Relaxed structures from a DFT study of interstitial H in amorphous In-Ga oxide (In:Ga = 1:5)

They can include metastable forms and reference structures, such as a clean host or a free molecule. Learned potentials proposed many of the starting structures, and made any amorphous part.

A periodic cell (Ga60HIn12O108, charge -1), relaxed in HSE06:
181
Lattice="12.9808 0 0 0 12.9808 0 0 0 12.9808" pbc="T T T"
O 6.408 9.832 0.085
Ga 1.066 10.467 0.128
O 12.78 11.831 0.112
O 10.514 8.355 0.493
O 8.386 0.732 0.641
Ga 0.665 7.349 0.618
O 4.592 2.135 0.694
O 2.482 7.323 0.782
O 0.321 1.715 0.933
O 2.076 3.622 0.857
O 12.278 4.263 0.898
Ga 5.967 6.227 1.048
O 9.139 10.875 1.03
O 7.695 3.835 1.091
Ga 12.626 0.094 1.447
Ga 3.901 3.718 1.393
O 5.172 7.866 1.409
In 10.786 2.816 1.644
In 10.661 6.552 1.638
Ga 5.041 0.398 1.687
O 10.873 0.644 1.709
Ga 7.653 2.07 1.674
Ga 10.142 9.547 1.844
Ga 5.805 9.766 1.841
Ga 9.377 12.56 1.788
O 1.514 10.469 1.853
O 7.553 6.292 2
O 4.819 5.225 2.117
O 12.71 6.881 2.084
Ga 0.661 3.45 2.195
Ga 3.466 8.034 2.189
O 5.979 11.724 2.172
O 3.991 9.819 2.273
O 3.34 0.062 2.413
O 10.097 4.798 2.518
O 6.325 1.381 2.697
Ga 8.122 4.661 2.895
O 11.069 10.679 2.901
O 8.958 2.54 2.973
O 9.832 8.043 3.019
Ga 2.96 11.205 2.974
O 0.265 12.614 3.063
O 3.653 3.197 3.246
O 11.98 2.94 3.327
O 7.038 9.583 3.271
O 1.068 4.897 3.44
O 8.656 12.202 3.469
O 1.366 2.254 3.595
In 0.058 10.515 3.591
Ga 2.997 1.375 3.739
O 2.565 7.518 3.704
In 7.735 7.602 3.66
Ga 6.965 11.485 3.7
O 6.542 3.949 3.831
Ga 0.805 6.863 3.766
Ga 5.169 5.214 3.947
H 4.319 11.513 4.015
O 12.7 8.437 4.178
In 12.683 1.1 4.399
In 11.215 4.567 4.383
O 8.492 5.734 4.361
O 5.848 6.886 4.435
O 1.96 10.476 4.388
Ga 6.212 2.241 4.458
Ga 2.4 4.016 4.462
Ga 10.961 8.11 4.611
Ga 9.339 1.954 4.706
O 10.641 0.736 4.849
O 4.641 1.369 4.859
In 10.161 11.595 4.865
O 2.558 0.09 5.124
O 3.724 5.254 5.107
O 10.976 6.406 5.341
O 12.188 11.522 5.336
O 6.283 12.061 5.335
O 7.704 1.59 5.403
O 10.048 9.456 5.399
Ga 4.387 12.433 5.383
O 9.753 3.593 5.599
O 1.035 6.326 5.617
In 2.96 7.134 5.948
O 2.423 2.951 6.037
O 8.026 7.754 5.953
O 12.248 4.009 6.225
Ga 6.222 7.241 6.223
Ga 2.201 10.434 6.181
In 8.932 5.786 6.328
O 0.282 1.203 6.362
O 5.895 3.007 6.478
O 3.94 10.884 6.454
Ga 8.598 9.442 6.584
O 8.825 11.363 6.557
Ga 4.112 2.502 6.678
O 4.698 8.077 6.746
Ga 1.981 0.483 6.847
O 1.669 8.771 6.764
Ga 0.001 5.58 6.902
O 6.775 9.787 7.003
Ga 7.027 11.715 7.028
O 6.844 5.74 7.127
Ga 12.558 11.632 7.088
Ga 7.518 1.989 7.239
O 3.983 0.684 7.279
Ga 10.626 3.413 7.31
O 1.389 11.72 7.28
Ga 0.604 2.756 7.357
O 9.436 1.95 7.65
Ga 4.948 9.794 7.599
O 12.115 9.921 7.802
Ga 0.225 8.467 7.886
O 7.063 0.378 8.012
Ga 5.903 4.406 7.98
O 1.04 4.454 8.034
O 10.082 5.117 7.986
O 12.242 6.841 8.032
O 4.117 3.823 8.113
O 2.829 6.575 8.123
O 11.394 12.472 8.209
O 9.239 9.132 8.337
O 1.748 1.591 8.438
O 11.967 2.668 8.403
O 5.625 11.378 8.459
O 7.182 3.206 8.643
Ga 2.687 4.833 8.69
Ga 10.169 0.73 8.819
Ga 4.56 12.817 8.808
In 10.464 10.7 8.905
O 3.593 9.464 8.978
Ga 10.955 6.146 9.41
Ga 2.829 7.852 9.409
O 9.104 12.276 9.469
O 1.014 8.413 9.592
O 2.964 12.307 9.644
Ga 8.266 8.47 9.692
O 5.752 5.274 9.755
Ga 7.27 12.929 9.874
Ga 1.762 0.688 10.042
O 6.577 7.96 10.009
O 8.999 6.756 10.148
Ga 11.92 2.861 10.214
O 5.416 0.525 10.26
O 10.526 1.705 10.377
Ga 7.095 2.963 10.438
Ga 3.037 10.615 10.354
O 2.837 4.849 10.519
O 0.085 0.472 10.642
O 11.519 4.736 10.563
Ga 7.176 6.126 10.612
O 11.452 7.585 10.647
O 11.684 10.502 10.656
O 7.916 1.41 10.907
Ga 12.791 8.974 10.891
Ga 4.583 4.534 10.997
O 3.521 7.49 11.096
O 7.203 11.578 11.143
O 5.4 2.927 11.16
O 7.908 4.435 11.168
O 9.06 9.157 11.21
O 1.519 10.524 11.339
O 0.35 3.15 11.382
Ga 12.079 12.172 11.412
O 2.695 1.471 11.52
O 4.444 10.269 11.457
Ga 9.993 7.616 11.814
In 5.382 8.39 11.771
Ga 9.47 1.27 11.938
Ga 4.59 1.384 11.87
In 8.968 11.02 11.982
O 10.331 12.585 11.996
Ga 12.623 4.713 12.125
O 0.832 6.115 12.197
Ga 2.735 6.143 12.154
Ga 5.736 11.329 12.191
O 6.456 6.629 12.281
Ga 1.475 2.321 12.625
O 9.95 2.9 12.728
Ga 8.858 4.406 12.706
O 4.169 5.083 12.717
O 0.145 8.866 12.725
O 9.844 5.953 12.762
O 5.018 12.825 12.871

A periodic cell (Ga60HIn12O108, charge +1), relaxed in r2SCAN:
181
Lattice="12.9808 0 0 0 12.9808 0 0 0 12.9808" pbc="T T T"
O 6.299 9.815 0.081
Ga 0.983 10.421 0.083
O 12.751 11.822 0.116
O 10.414 8.334 0.392
Ga 0.652 7.347 0.635
O 8.409 0.7 0.667
O 4.544 2.107 0.781
O 2.474 7.372 0.822
O 2.116 3.649 0.882
O 12.289 4.263 0.908
Ga 5.796 6.252 0.938
O 0.364 1.707 0.98
O 9.088 10.846 1.041
O 7.674 3.753 1.124
Ga 12.66 0.07 1.463
In 10.652 6.523 1.544
Ga 3.887 3.657 1.551
O 5.151 7.873 1.571
Ga 5.05 0.381 1.743
Ga 7.675 2.001 1.742
In 10.791 2.788 1.667
O 10.919 0.613 1.783
Ga 10.125 9.51 1.794
O 1.462 10.316 1.808
Ga 9.424 12.523 1.775
O 7.419 6.244 1.919
Ga 5.771 9.74 1.86
O 12.683 6.893 2.099
Ga 0.667 3.416 2.222
O 4.723 5.223 2.151
O 5.956 11.706 2.178
Ga 3.439 8.066 2.271
O 10.057 4.782 2.471
O 3.998 9.859 2.477
O 3.438 12.924 2.634
O 6.327 1.342 2.772
Ga 8.063 4.666 2.857
O 11.065 10.656 2.857
Ga 2.779 11.177 2.868
O 8.977 2.502 3.016
O 9.816 8.009 2.969
O 0.373 12.535 3.048
O 11.998 2.923 3.342
O 7.013 9.597 3.326
O 3.653 3.151 3.362
O 1.09 4.867 3.439
O 8.667 12.24 3.468
O 1.366 2.18 3.634
In 7.672 7.573 3.582
In 0.033 10.442 3.625
Ga 6.992 11.518 3.654
O 6.515 3.95 3.842
Ga 0.802 6.829 3.78
O 2.548 7.512 3.765
Ga 3.001 1.342 3.866
Ga 5.147 5.224 3.962
O 12.699 8.397 4.232
O 8.46 5.745 4.319
In 12.678 1.025 4.4
In 11.191 4.552 4.362
O 1.985 10.488 4.394
Ga 6.205 2.26 4.503
Ga 2.389 4.031 4.533
O 5.806 6.897 4.466
Ga 10.932 8.065 4.559
Ga 9.325 1.948 4.756
In 10.173 11.604 4.832
O 10.641 0.737 4.911
O 4.642 1.395 4.969
O 3.74 5.232 5.181
O 2.634 12.975 5.228
O 10.95 6.386 5.342
O 12.207 11.545 5.316
O 6.189 12.055 5.278
O 10.086 9.465 5.352
O 7.683 1.571 5.452
O 9.726 3.617 5.632
O 1.077 6.259 5.61
Ga 4.42 12.56 5.728
H 6.218 9.847 5.815
In 2.982 7.131 5.987
O 8.017 7.75 5.952
O 2.403 2.926 6.085
O 12.26 3.962 6.218
Ga 2.284 10.42 6.196
In 8.953 5.77 6.311
Ga 6.226 7.163 6.252
O 0.287 1.137 6.375
O 5.894 3.048 6.536
Ga 8.646 9.424 6.498
O 4.041 10.821 6.479
O 8.76 11.354 6.493
Ga 4.105 2.54 6.749
O 1.677 8.762 6.744
O 6.663 9.819 6.677
Ga 1.938 0.417 6.925
Ga 0.055 5.518 6.886
O 4.742 8.034 6.867
Ga 7.037 11.842 6.986
Ga 12.541 11.588 7.09
O 6.891 5.705 7.159
Ga 7.517 2.051 7.283
Ga 0.606 2.722 7.347
Ga 10.641 3.402 7.335
O 1.382 11.644 7.32
O 4.052 0.665 7.351
O 9.424 1.959 7.664
Ga 0.209 8.474 7.833
O 12.036 9.877 7.758
Ga 5.008 9.648 7.926
O 7.029 0.43 8.027
Ga 5.898 4.425 8.034
O 10.126 5.115 8.026
O 12.31 6.808 7.984
O 1.02 4.41 8.088
O 4.102 3.831 8.197
O 2.755 6.569 8.164
O 11.367 12.427 8.205
O 9.051 9.193 8.296
O 1.772 1.581 8.448
O 11.975 2.594 8.406
O 5.732 11.354 8.435
O 7.164 3.226 8.724
Ga 10.183 0.727 8.815
Ga 2.651 4.832 8.767
In 10.395 10.658 8.906
Ga 4.61 12.773 8.886
O 3.429 9.507 8.991
Ga 11.173 6.057 9.34
Ga 2.697 7.869 9.425
O 9.078 12.278 9.449
O 6.163 8.683 9.528
O 0.892 8.416 9.591
Ga 7.966 8.578 9.628
O 2.959 12.332 9.621
O 5.709 5.372 9.775
Ga 7.292 12.895 9.896
Ga 1.756 0.7 10.068
O 8.611 6.877 10.145
Ga 11.983 2.76 10.233
O 5.442 0.526 10.312
O 10.511 1.694 10.382
Ga 2.917 10.661 10.371
Ga 7.04 2.864 10.494
O 11.601 4.684 10.545
O 0.044 0.494 10.606
O 2.813 4.857 10.61
O 11.276 7.533 10.554
Ga 7.165 5.953 10.74
O 11.581 10.469 10.679
Ga 12.622 8.896 10.87
O 7.909 1.358 10.96
Ga 4.571 4.566 11.018
O 3.43 7.577 11.093
O 8.917 9.178 11.118
O 5.344 2.939 11.214
O 7.182 11.563 11.173
O 7.844 4.326 11.271
O 1.386 10.629 11.304
O 0.402 3.113 11.404
Ga 12.082 12.151 11.393
In 5.316 8.525 11.532
O 4.346 10.396 11.455
O 2.695 1.438 11.556
Ga 9.775 7.587 11.716
Ga 4.569 1.381 11.926
Ga 9.484 1.249 11.954
In 8.977 11.004 11.977
O 10.342 12.572 12.021
Ga 12.669 4.683 12.131
O 0.845 6.121 12.209
Ga 2.757 6.215 12.199
O 6.464 6.875 12.186
Ga 5.71 11.356 12.225
Ga 1.516 2.324 12.67
O 9.992 2.87 12.737
O 4.332 5.299 12.707
O 9.761 5.921 12.686
O 0.079 8.82 12.678
Ga 8.858 4.332 12.773
O 4.985 12.836 12.927

A periodic cell (Ga60HIn12O108, charge +1), relaxed in HSE06:
181
Lattice="12.9808 0 0 0 12.9808 0 0 0 12.9808" pbc="T T T"
O 6.281 9.816 0.136
Ga 1.002 10.448 0.051
O 12.75 11.827 0.091
O 10.483 8.34 0.495
Ga 0.675 7.363 0.629
O 8.385 0.729 0.675
O 4.556 2.096 0.74
O 2.496 7.365 0.814
O 0.333 1.684 0.938
O 2.069 3.599 0.868
O 12.278 4.241 0.923
Ga 5.947 6.28 1.1
O 9.083 10.861 1.067
O 7.696 3.823 1.153
Ga 12.619 0.076 1.438
Ga 3.889 3.72 1.401
In 10.664 6.544 1.647
O 5.18 7.886 1.637
Ga 5.053 0.397 1.717
O 10.882 0.635 1.748
Ga 7.666 2.058 1.728
In 10.776 2.813 1.672
Ga 10.105 9.526 1.847
O 1.443 10.378 1.777
Ga 9.388 12.553 1.793
Ga 5.761 9.764 1.92
O 7.553 6.302 2.018
O 4.818 5.219 2.129
O 12.71 6.893 2.091
Ga 0.659 3.423 2.202
O 5.937 11.717 2.211
Ga 3.436 8.062 2.268
O 3.965 9.864 2.452
O 10.094 4.8 2.552
O 3.437 12.941 2.607
O 6.329 1.365 2.749
Ga 2.764 11.202 2.822
Ga 8.119 4.67 2.924
O 11.02 10.688 2.894
O 8.962 2.532 3.025
O 9.808 8.039 3.039
O 0.296 12.56 3.039
O 11.979 2.919 3.346
O 3.63 3.201 3.258
O 1.056 4.875 3.449
O 6.984 9.618 3.411
O 8.652 12.248 3.485
O 1.354 2.195 3.591
In 12.971 10.471 3.585
In 7.709 7.596 3.68
Ga 6.977 11.553 3.677
Ga 2.998 1.395 3.79
Ga 0.781 6.842 3.774
O 2.529 7.521 3.759
O 6.539 3.957 3.865
Ga 5.156 5.211 3.958
O 12.675 8.424 4.194
O 1.924 10.528 4.321
In 12.657 1.064 4.369
In 11.209 4.542 4.402
O 8.471 5.75 4.395
Ga 6.226 2.261 4.496
Ga 2.393 4.033 4.477
O 5.841 6.874 4.485
Ga 10.941 8.077 4.622
Ga 9.324 1.941 4.754
In 10.157 11.6 4.847
O 10.63 0.721 4.886
O 4.623 1.45 4.911
O 3.72 5.25 5.132
O 2.614 0.054 5.177
O 12.18 11.503 5.329
O 6.149 12.105 5.277
O 10.966 6.386 5.366
O 10.07 9.461 5.413
O 7.686 1.559 5.455
O 9.733 3.593 5.634
O 1.017 6.302 5.619
H 6.337 9.781 5.614
Ga 4.387 12.636 5.664
O 2.409 2.935 6.034
In 2.931 7.12 5.96
O 8.016 7.738 6.041
Ga 2.148 10.45 6.105
O 12.236 3.984 6.242
O 0.258 1.194 6.334
Ga 6.21 7.148 6.273
O 3.923 10.851 6.288
In 8.941 5.761 6.359
O 5.9 3.017 6.538
Ga 8.623 9.432 6.544
O 6.616 9.8 6.541
O 8.714 11.349 6.484
Ga 4.098 2.55 6.711
O 1.643 8.789 6.721
O 4.696 8.04 6.793
Ga 1.899 0.458 6.858
Ga 12.975 5.558 6.904
Ga 6.998 11.832 6.961
Ga 12.513 11.576 7.093
O 6.859 5.7 7.189
O 4.07 0.665 7.311
Ga 7.502 2.014 7.293
Ga 0.582 2.748 7.338
Ga 10.618 3.4 7.338
O 1.354 11.684 7.266
Ga 4.772 9.771 7.557
O 9.413 1.949 7.676
O 12.04 9.88 7.801
Ga 0.208 8.464 7.858
O 1.018 4.431 8.045
O 10.094 5.107 8.027
O 12.252 6.826 8.029
O 6.994 0.391 8.05
O 4.09 3.832 8.142
Ga 5.893 4.394 8.052
O 2.769 6.584 8.13
O 11.353 12.44 8.19
O 5.655 11.277 8.301
O 1.763 1.571 8.404
O 11.958 2.617 8.411
O 9.016 9.273 8.359
O 7.171 3.201 8.715
Ga 2.651 4.841 8.711
Ga 10.197 0.749 8.831
Ga 4.647 12.765 8.838
O 3.501 9.474 8.943
In 10.418 10.695 8.941
Ga 11.032 6.098 9.405
Ga 2.765 7.849 9.427
O 9.095 12.311 9.461
O 0.961 8.424 9.578
O 2.991 12.31 9.576
Ga 8.198 8.465 9.746
O 5.705 5.263 9.807
Ga 7.326 12.932 9.939
Ga 1.775 0.673 10.023
O 6.49 7.98 9.988
Ga 11.945 2.833 10.226
O 8.888 6.762 10.22
O 5.453 0.408 10.323
Ga 2.999 10.64 10.332
O 10.534 1.698 10.405
Ga 7.071 2.962 10.507
O 2.802 4.858 10.535
O 0.079 0.461 10.58
O 11.553 4.712 10.575
O 11.381 7.556 10.618
Ga 7.105 6.133 10.675
O 11.644 10.494 10.662
Ga 12.703 8.926 10.858
O 7.912 1.418 10.964
Ga 4.532 4.483 11.02
O 5.341 2.865 11.15
O 3.46 7.519 11.11
O 9.053 9.154 11.222
O 7.229 11.546 11.179
O 7.817 4.444 11.268
O 1.489 10.595 11.297
O 0.366 3.128 11.397
O 4.459 10.314 11.358
Ga 12.074 12.181 11.386
O 2.688 1.427 11.523
In 5.324 8.429 11.719
Ga 9.932 7.571 11.818
Ga 4.565 1.341 11.91
Ga 9.479 1.273 11.969
In 8.998 11.002 12.016
O 10.33 12.582 12.012
Ga 12.641 4.686 12.154
O 0.833 6.105 12.233
Ga 2.727 6.143 12.174
Ga 5.729 11.331 12.195
O 6.369 6.698 12.324
Ga 1.482 2.297 12.635
O 4.134 5.053 12.733
O 0.123 8.836 12.669
O 9.944 2.898 12.758
Ga 8.84 4.393 12.754
O 9.841 5.927 12.785
O 4.972 12.789 12.916

A periodic cell (Ga60HIn12O108, charge +1), relaxed in r2SCAN:
181
Lattice="12.9808 0 0 0 12.9808 0 0 0 12.9808" pbc="T T T"
O 6.307 9.868 0.106
O 12.965 11.693 0.085
O 10.568 8.323 0.497
Ga 0.624 7.315 0.59
O 8.552 0.707 0.693
O 0.251 1.639 0.817
O 4.549 2.138 0.751
O 2.435 7.307 0.784
O 2.039 3.585 0.854
O 12.277 4.257 0.927
O 9.157 10.854 1.018
O 7.719 3.793 1.133
Ga 5.769 6.388 1.065
Ga 3.858 3.756 1.397
Ga 12.771 12.959 1.389
O 4.962 8.078 1.483
O 2.217 10.094 1.5
In 10.689 6.502 1.637
Ga 5.08 0.419 1.706
Ga 7.74 2.018 1.715
In 10.829 2.73 1.658
Ga 10.124 9.506 1.832
Ga 9.517 12.497 1.826
Ga 5.822 9.797 1.893
O 11.082 0.505 1.97
O 7.397 6.361 1.983
O 4.729 5.287 2.149
O 12.712 6.907 2.108
Ga 0.665 3.396 2.212
Ga 3.208 8.337 2.166
O 5.973 11.733 2.188
O 10.038 4.761 2.495
O 3.46 0.011 2.567
O 6.371 1.373 2.724
Ga 8.05 4.739 2.83
O 0.654 12.202 2.827
O 11.029 10.672 2.907
Ga 2.515 11.419 2.873
O 9.053 2.42 2.988
O 9.825 8.014 3.026
O 4.15 9.956 3.044
O 3.538 3.22 3.251
O 7.098 9.629 3.284
O 1.268 1.943 3.4
O 11.992 2.926 3.356
O 1.083 4.839 3.426
O 8.686 12.241 3.492
O 2.476 7.582 3.693
In 7.73 7.632 3.667
Ga 7.005 11.535 3.682
Ga 2.997 1.431 3.779
O 6.521 3.985 3.811
Ga 0.78 6.807 3.762
In 12.876 10.345 3.762
Ga 5.193 5.303 3.945
H 4.359 9.799 3.978
In 12.64 0.957 4.327
O 8.477 5.75 4.326
O 12.626 8.337 4.294
O 1.879 10.407 4.306
In 11.132 4.525 4.372
Ga 6.244 2.285 4.466
Ga 2.442 4.16 4.505
O 5.843 6.963 4.451
Ga 9.32 1.928 4.745
Ga 10.86 8.031 4.664
O 4.653 1.439 4.859
In 10.116 11.621 4.933
O 10.644 0.737 4.964
O 2.645 0.003 5.104
O 3.776 5.305 5.151
O 12.225 11.676 5.269
O 6.22 12.073 5.298
O 7.68 1.549 5.432
O 10.935 6.343 5.397
O 10.059 9.477 5.425
O 9.671 3.595 5.627
O 1.053 6.217 5.591
Ga 4.447 12.614 5.608
O 2.426 2.907 5.918
In 2.93 7.155 5.953
O 8.05 7.739 5.97
Ga 2.204 10.428 6.107
O 12.204 3.963 6.224
O 3.992 10.798 6.161
O 0.306 1.159 6.298
In 8.884 5.73 6.331
Ga 6.23 7.256 6.251
O 5.915 3.04 6.491
Ga 4.114 2.585 6.65
Ga 8.589 9.426 6.606
O 8.813 11.375 6.615
O 4.681 8.065 6.745
O 1.628 8.778 6.685
Ga 1.989 0.488 6.822
Ga 12.93 5.56 6.884
O 6.759 9.784 6.943
Ga 7.002 11.711 7.028
O 6.826 5.741 7.145
Ga 12.598 11.695 7.062
O 4.04 0.702 7.248
O 1.439 11.706 7.241
Ga 7.5 1.995 7.276
Ga 0.539 2.731 7.316
Ga 10.589 3.402 7.322
Ga 4.912 9.787 7.509
O 9.403 1.945 7.669
O 12.107 9.964 7.69
Ga 0.177 8.472 7.817
O 7.047 0.364 8.05
O 1.005 4.42 8.006
Ga 5.886 4.424 8.031
O 10.05 5.09 8.017
O 12.197 6.846 7.988
O 4.08 3.84 8.1
O 2.769 6.577 8.104
O 11.403 12.5 8.154
O 5.529 11.387 8.325
O 1.762 1.611 8.377
O 11.932 2.583 8.389
O 9.233 9.134 8.355
O 7.143 3.195 8.696
Ga 2.635 4.839 8.697
Ga 10.229 0.77 8.825
In 10.466 10.727 8.845
Ga 4.623 12.883 8.835
O 3.537 9.479 8.859
Ga 10.917 6.134 9.406
Ga 2.771 7.874 9.373
O 0.953 8.406 9.52
O 9.173 12.317 9.54
O 2.986 12.371 9.558
Ga 8.255 8.479 9.719
O 5.715 5.297 9.782
Ga 7.344 12.966 9.924
Ga 1.778 0.724 10.004
O 6.546 7.98 9.969
Ga 11.925 2.877 10.199
O 8.953 6.751 10.179
Ga 3.048 10.661 10.217
O 5.467 0.509 10.311
O 10.539 1.719 10.394
Ga 7.091 2.974 10.499
O 2.81 4.864 10.526
O 0.107 0.457 10.6
O 11.496 4.726 10.556
O 11.409 7.569 10.627
O 11.647 10.487 10.638
Ga 7.125 6.159 10.664
Ga 12.742 8.932 10.838
O 7.936 1.432 10.992
Ga 4.553 4.54 11.023
O 3.447 7.554 11.073
O 7.265 11.575 11.15
O 5.376 2.933 11.19
O 7.849 4.466 11.246
O 1.518 10.523 11.166
O 0.363 3.161 11.35
O 9.015 9.139 11.269
O 4.47 10.372 11.32
Ga 12.191 12.115 11.408
O 2.707 1.479 11.497
In 5.326 8.477 11.68
Ga 9.964 7.596 11.827
Ga 4.582 1.402 11.912
In 9.096 11.055 11.937
Ga 9.543 1.263 11.956
Ga 12.592 4.688 12.135
Ga 2.698 6.176 12.136
O 10.487 12.608 12.102
O 0.787 6.101 12.165
Ga 5.761 11.376 12.161
O 6.337 6.732 12.305
Ga 1.462 2.309 12.592
O 10.002 2.898 12.745
Ga 8.869 4.381 12.74
O 4.13 5.113 12.739
O 0.181 8.842 12.659
O 9.843 5.934 12.769
O 5.025 12.842 12.897
Ga 1.263 10.338 12.953

A periodic cell (Ga60HIn12O108, charge +1), relaxed in HSE06:
181
Lattice="12.9808 0 0 0 12.9808 0 0 0 12.9808" pbc="T T T"
O 6.269 9.865 0.111
O 12.953 11.677 0.084
O 10.55 8.323 0.506
Ga 0.63 7.304 0.589
O 8.547 0.713 0.698
O 4.558 2.133 0.738
O 0.26 1.603 0.812
O 2.44 7.327 0.77
O 2.037 3.553 0.858
O 12.293 4.211 0.926
O 9.16 10.86 1.033
Ga 5.794 6.425 1.098
O 7.749 3.803 1.153
Ga 3.862 3.752 1.37
Ga 12.762 12.942 1.391
O 4.963 8.085 1.527
O 2.213 10.106 1.494
Ga 5.077 0.422 1.707
Ga 7.753 2.03 1.722
In 10.84 2.725 1.664
In 10.671 6.522 1.651
Ga 10.129 9.513 1.839
Ga 9.506 12.508 1.834
O 11.074 0.505 1.947
Ga 5.813 9.807 1.905
O 7.421 6.381 1.997
O 4.763 5.275 2.122
O 12.707 6.874 2.091
Ga 0.674 3.402 2.218
Ga 3.199 8.356 2.161
O 5.973 11.737 2.199
O 10.051 4.777 2.509
O 3.461 0.019 2.58
O 6.375 1.385 2.712
Ga 8.06 4.753 2.84
O 0.644 12.2 2.83
O 11.035 10.669 2.914
Ga 2.501 11.431 2.864
O 9.072 2.414 2.99
O 9.817 8.027 3.031
O 4.135 9.976 3.039
O 3.547 3.219 3.229
O 7.086 9.629 3.293
O 1.266 1.946 3.397
O 11.989 2.942 3.366
O 1.101 4.842 3.425
O 8.686 12.225 3.496
Ga 0.777 6.81 3.747
O 2.461 7.6 3.679
In 7.734 7.641 3.683
Ga 7.001 11.532 3.69
Ga 2.999 1.443 3.789
O 6.531 3.986 3.815
In 12.869 10.359 3.781
Ga 5.2 5.3 3.925
H 4.332 9.82 3.972
O 12.612 8.344 4.248
In 12.635 1.002 4.333
O 8.482 5.759 4.338
O 1.869 10.428 4.305
In 11.111 4.528 4.382
O 5.863 6.947 4.447
Ga 6.259 2.281 4.459
Ga 2.467 4.161 4.484
Ga 9.33 1.928 4.748
Ga 10.86 8.039 4.663
O 10.651 0.731 4.937
O 4.668 1.443 4.859
In 10.113 11.617 4.934
O 2.653 0.02 5.113
O 3.773 5.333 5.115
O 12.204 11.659 5.291
O 6.21 12.071 5.299
O 7.692 1.553 5.43
O 10.929 6.351 5.387
O 10.056 9.472 5.435
O 9.67 3.595 5.634
O 1.042 6.25 5.578
Ga 4.446 12.625 5.617
O 2.472 2.903 5.883
In 2.922 7.168 5.934
O 8.042 7.746 5.977
Ga 2.199 10.443 6.101
O 12.185 3.977 6.231
Ga 6.224 7.248 6.245
O 3.982 10.809 6.16
O 0.311 1.198 6.285
In 8.886 5.75 6.336
O 5.938 3.031 6.5
Ga 4.138 2.582 6.64
Ga 8.584 9.432 6.615
O 8.793 11.371 6.583
O 4.677 8.072 6.712
O 1.623 8.791 6.677
Ga 1.976 0.5 6.814
Ga 12.943 5.558 6.864
O 6.754 9.787 6.956
Ga 6.995 11.711 7.023
O 6.833 5.743 7.144
Ga 12.581 11.661 7.077
O 1.42 11.719 7.222
O 4.04 0.711 7.254
Ga 7.505 1.99 7.279
Ga 0.522 2.733 7.338
Ga 10.581 3.418 7.332
Ga 4.907 9.791 7.493
O 9.411 1.948 7.674
O 12.102 9.945 7.717
Ga 0.188 8.465 7.819
O 1.036 4.42 7.96
Ga 5.909 4.421 8.034
O 10.05 5.112 8.02
O 12.222 6.832 7.988
O 7.056 0.36 8.052
O 4.101 3.855 8.075
O 2.778 6.589 8.08
O 11.386 12.482 8.156
O 5.517 11.396 8.306
O 1.748 1.603 8.376
O 11.928 2.618 8.402
O 9.212 9.157 8.371
O 7.156 3.192 8.703
Ga 2.656 4.85 8.661
Ga 10.21 0.753 8.826
Ga 4.614 12.878 8.835
O 3.542 9.474 8.855
In 10.469 10.715 8.88
Ga 10.961 6.126 9.404
Ga 2.78 7.869 9.363
O 0.962 8.39 9.517
O 9.159 12.306 9.529
O 2.978 12.363 9.557
Ga 8.26 8.475 9.739
O 5.73 5.282 9.796
Ga 7.339 12.966 9.928
Ga 1.773 0.716 10.003
O 6.554 7.98 10.001
Ga 11.913 2.871 10.212
O 8.939 6.758 10.224
Ga 3.047 10.654 10.212
O 5.463 0.492 10.31
O 10.543 1.7 10.394
Ga 7.089 2.981 10.506
O 2.815 4.882 10.483
O 0.112 0.425 10.6
O 11.511 4.722 10.568
O 11.412 7.566 10.618
O 11.675 10.48 10.627
Ga 7.116 6.16 10.696
Ga 12.759 8.929 10.835
O 7.939 1.436 10.984
Ga 4.538 4.522 11.007
O 3.453 7.548 11.062
O 5.364 2.917 11.167
O 1.531 10.484 11.173
O 7.261 11.589 11.173
O 7.837 4.465 11.278
O 9.046 9.156 11.265
O 4.477 10.367 11.3
O 0.358 3.135 11.355
Ga 12.178 12.105 11.415
O 2.702 1.468 11.495
In 5.317 8.48 11.67
Ga 9.974 7.592 11.826
Ga 4.576 1.393 11.91
Ga 9.538 1.255 11.957
In 9.063 11.05 11.969
Ga 12.614 4.664 12.146
Ga 2.701 6.176 12.124
O 10.462 12.587 12.081
O 0.799 6.079 12.18
Ga 5.744 11.375 12.16
O 6.292 6.733 12.321
Ga 1.457 2.283 12.6
Ga 8.887 4.379 12.748
O 4.082 5.066 12.718
O 0.174 8.825 12.658
O 10.001 2.884 12.757
O 9.857 5.933 12.785
O 5.01 12.835 12.901
Ga 1.248 10.325 12.954
